Relaxed surfaces of CoP3 (Im-3)

Miller indices refer to the conventional cell with roughly a = 7.7 Å. A slab's termination, or an adsorbate's site, needn't be the most stable one. Unless it was free, the lattice is the bulk crystal's, which may come from another functional.

A (100) slab (12 Co and 36 P atoms), relaxed in r2SCAN with the first 24 atoms held:
48
Lattice="7.6903 0 0 0 7.6903 0 0 0 24.4362" pbc="T T F"
P 1.082 2.733 5.757
P 6.609 2.733 5.757
P 1.082 4.958 5.757
P 6.609 4.958 5.757
P 2.799 0 7.013
P 4.892 0 7.013
P 3.845 2.834 7.34
P 3.845 4.857 7.34
Co 1.918 1.912 7.693
Co 5.773 1.912 7.693
Co 1.918 5.778 7.693
Co 5.773 5.778 7.693
P 1.137 3.845 8.438
P 6.554 3.845 8.438
P 0 1.113 8.454
P 0 6.577 8.454
P 2.726 1.17 9.605
P 4.964 1.17 9.605
P 2.726 6.52 9.605
P 4.964 6.52 9.605
P 1.17 3.845 10.724
P 6.52 3.845 10.724
P 0 1.119 10.775
P 0 6.571 10.775
Co 1.926 1.918 11.519
Co 5.765 1.918 11.519
Co 1.926 5.772 11.519
Co 5.765 5.772 11.519
P 3.845 2.725 12.266
P 3.845 4.965 12.266
P 2.678 0 12.389
P 5.012 0 12.389
P 1.128 2.701 13.416
P 6.563 2.701 13.416
P 1.128 4.989 13.416
P 6.563 4.989 13.416
P 3.845 2.735 14.59
P 3.845 4.956 14.59
P 2.712 0 14.663
P 4.979 0 14.663
Co 1.883 1.975 15.262
Co 5.808 1.975 15.262
Co 1.883 5.715 15.262
Co 5.808 5.715 15.262
P 0 1.045 15.677
P 0 6.645 15.677
P 1.118 3.845 16.032
P 6.572 3.845 16.032

A (100) slab (12 Co and 36 P atoms), relaxed in r2SCAN with the first 24 atoms held:
48
Lattice="7.6903 0 0 0 7.6903 0 0 0 24.4362" pbc="T T F"
P 1.118 3.845 5.904
P 6.572 3.845 5.904
P 0 1.043 6.266
P 0 6.647 6.266
Co 1.885 1.97 6.678
Co 5.806 1.97 6.678
Co 1.885 5.72 6.678
Co 5.806 5.72 6.678
P 2.713 0 7.313
P 4.978 0 7.313
P 3.845 2.733 7.338
P 3.845 4.957 7.338
P 1.127 2.702 8.517
P 6.564 2.702 8.517
P 1.127 4.989 8.517
P 6.564 4.989 8.517
P 2.675 0 9.605
P 5.015 0 9.605
P 3.845 2.726 9.656
P 3.845 4.964 9.656
Co 1.923 1.923 10.409
Co 5.768 1.923 10.409
Co 1.923 5.768 10.409
Co 5.768 5.768 10.409
P 0 1.117 11.149
P 0 6.573 11.149
P 1.166 3.845 11.241
P 6.525 3.845 11.241
P 2.719 1.152 12.313
P 4.972 1.152 12.313
P 2.719 6.539 12.313
P 4.972 6.539 12.313
P 0 1.112 13.474
P 1.137 3.845 13.514
P 6.554 3.845 13.514
P 0 6.578 13.474
Co 1.919 1.908 14.236
Co 5.772 1.908 14.236
Co 1.919 5.782 14.236
Co 5.772 5.782 14.236
P 3.845 2.833 14.578
P 3.845 4.858 14.578
P 2.799 0 14.918
P 4.891 0 14.918
P 1.082 2.73 16.17
P 6.608 2.73 16.17
P 1.082 4.96 16.17
P 6.608 4.96 16.17

A (100) slab with H added as an adsorbate (12 Co, 1 H and 36 P atoms), relaxed in r2SCAN with the first 24 atoms held:
49
Lattice="7.6903 0 0 0 7.6903 0 0 0 24.4362" pbc="T T F"
P 1.118 3.845 5.904
P 6.572 3.845 5.904
P 0 1.043 6.266
P 0 6.647 6.266
Co 1.885 1.97 6.678
Co 5.806 1.97 6.678
Co 1.885 5.72 6.678
Co 5.806 5.72 6.678
P 2.713 0 7.313
P 4.978 0 7.313
P 3.845 2.733 7.338
P 3.845 4.957 7.338
P 1.127 2.702 8.517
P 6.564 2.702 8.517
P 1.127 4.989 8.517
P 6.564 4.989 8.517
P 2.675 0 9.605
P 5.015 0 9.605
P 3.845 2.726 9.656
P 3.845 4.964 9.656
Co 1.923 1.923 10.409
Co 5.768 1.923 10.409
Co 1.923 5.768 10.409
Co 5.768 5.768 10.409
P 0.001 1.117 11.158
P 1.168 3.845 11.216
P 6.518 3.849 11.222
P 0 6.572 11.16
P 2.722 1.152 12.318
P 4.97 1.153 12.318
P 2.721 6.531 12.32
P 4.971 6.532 12.317
P 7.689 1.111 13.495
P 6.555 3.835 13.483
P 1.147 3.858 13.453
P 0.003 6.576 13.498
Co 1.914 1.927 14.242
Co 5.78 1.913 14.246
Co 1.92 5.765 14.25
Co 5.776 5.769 14.257
P 3.852 2.834 14.572
P 3.844 4.854 14.572
P 4.887 0.001 14.926
P 2.789 0.001 14.963
P 6.698 4.835 16.04
P 1.081 2.737 16.116
P 6.539 2.649 16.289
P 1.176 4.963 16.262
H 1.637 2.224 17.315

A (100) slab with S added as an adsorbate (12 Co, 36 P and 1 S atoms), relaxed in r2SCAN with the first 24 atoms held:
49
Lattice="7.6903 0 0 0 7.6903 0 0 0 24.4362" pbc="T T F"
P 1.118 3.845 5.904
P 6.572 3.845 5.904
P 0 1.043 6.266
P 0 6.647 6.266
Co 1.885 1.97 6.678
Co 5.806 1.97 6.678
Co 1.885 5.72 6.678
Co 5.806 5.72 6.678
P 2.713 0 7.313
P 4.978 0 7.313
P 3.845 2.733 7.338
P 3.845 4.957 7.338
P 1.127 2.702 8.517
P 6.564 2.702 8.517
P 1.127 4.989 8.517
P 6.564 4.989 8.517
P 2.675 0 9.605
P 5.015 0 9.605
P 3.845 2.726 9.656
P 3.845 4.964 9.656
Co 1.923 1.923 10.409
Co 5.768 1.923 10.409
Co 1.923 5.768 10.409
Co 5.768 5.768 10.409
P -0.001 1.116 11.148
P 0.001 6.574 11.148
P 1.166 3.843 11.234
P 6.524 3.848 11.234
P 2.72 1.155 12.314
P 4.965 1.153 12.315
P 2.726 6.537 12.315
P 4.97 6.535 12.314
P 7.688 1.115 13.473
P 6.551 3.839 13.498
P 1.139 3.851 13.498
P 0.003 6.575 13.473
Co 1.908 1.913 14.243
Co 5.776 1.908 14.234
Co 1.915 5.783 14.234
Co 5.782 5.777 14.243
P 3.845 2.831 14.57
P 3.846 4.859 14.57
P 4.949 0.004 15.035
P 2.742 7.686 15.035
P 1.027 2.771 16.09
P 6.663 4.919 16.09
P 6.541 2.693 16.222
P 1.149 4.998 16.222
S 3.845 0 16.86

A (100) slab with S added as an adsorbate (12 Co, 36 P and 1 S atoms), relaxed in r2SCAN with the first 24 atoms held:
49
Lattice="7.6903 0 0 0 7.6903 0 0 0 24.4362" pbc="T T F"
P 1.082 2.733 5.757
P 6.609 2.733 5.757
P 1.082 4.958 5.757
P 6.609 4.958 5.757
P 2.799 0 7.013
P 4.892 0 7.013
P 3.845 2.834 7.34
P 3.845 4.857 7.34
Co 1.918 1.912 7.693
Co 5.773 1.912 7.693
Co 1.918 5.778 7.693
Co 5.773 5.778 7.693
P 1.137 3.845 8.438
P 6.554 3.845 8.438
P 0 1.113 8.454
P 0 6.577 8.454
P 2.726 1.17 9.605
P 4.964 1.17 9.605
P 2.726 6.52 9.605
P 4.964 6.52 9.605
P 1.17 3.845 10.724
P 6.52 3.845 10.724
P 0 1.119 10.775
P 0 6.571 10.775
Co 1.925 1.923 11.514
Co 5.764 1.917 11.516
Co 1.926 5.774 11.523
Co 5.765 5.771 11.524
P 3.846 2.721 12.256
P 3.846 4.96 12.268
P 2.676 0.006 12.398
P 5.012 7.686 12.393
P 1.137 2.695 13.42
P 6.577 2.703 13.406
P 1.139 4.998 13.417
P 6.572 4.986 13.416
P 3.855 2.704 14.564
P 3.856 4.923 14.595
P 2.712 0.002 14.685
P 4.983 7.664 14.665
Co 5.821 1.954 15.244
Co 1.883 1.957 15.287
Co 1.9 5.703 15.283
Co 5.814 5.678 15.268
P 7.688 1.004 15.591
P 0.003 6.619 15.724
P 1.109 3.846 16.13
P 6.497 3.797 16.101
S 2.083 2.717 17.489
